Relaxed crystal structures

B5H9 (I4mm), relaxed in r2SCAN+rVV10:
{"group": "I4mm", "cell": {"a": 7.02, "c": 5.179}, "sites": [["B", "2a", 0, 0, 0.417], ["B", "8d", 0.1799, 0, 0.2003], ["H", "2a", 0, 0, 0.6453], ["H", "8d", 0.3472, 0, 0.2268], ["H", "8c", 0.1359, 0.1359, 0.0269]]}

BH3 (P63/m), relaxed in r2SCAN+rVV10:
{"group": "P6_3/m", "cell": {"a": 4.304, "c": 4.652}, "sites": [["B", "2c", "1/3", "2/3", 0.25], ["H", "6h", 0.0629, 0.3831, 0.25]]}

B2H5Cl (P21), relaxed in r2SCAN+rVV10:
{"group": "P2_1", "cell": {"a": 5.096, "b": 7.129, "c": 6.283, "beta": 120.61}, "sites": [["B", "2a", 0.0795, 0.5405, 0.3771], ["B", "2a", 0.7501, 0.49, 0.0958], ["Cl", "2a", 0.3377, 0.7135, 0.3857], ["H", "2a", 0.5769, 0.3762, 0.0914], ["H", "2a", 0.1389, 0.4662, 0.5655], ["H", "2a", 0.7121, 0.5746, 0.9197], ["H", "2a", 0.0201, 0.4105, 0.2061], ["H", "2a", 0.7979, 0.6069, 0.2728]]}

B2H5Cl (P21/m), relaxed in r2SCAN+rVV10:
{"group": "P2_1/m", "cell": {"a": 4.901, "b": 5.98, "c": 6.605, "beta": 107.51}, "sites": [["B", "2e", 0.594, 0.25, 0.9041], ["B", "2e", 0.6334, 0.25, 0.6499], ["Cl", "2e", 0.8928, 0.25, 0.1382], ["H", "2e", 0.3624, 0.25, 0.9258], ["H", "2e", 0.8651, 0.25, 0.6283], ["H", "2e", 0.4178, 0.25, 0.5058], ["H", "4f", 0.612, 0.0846, 0.774]]}
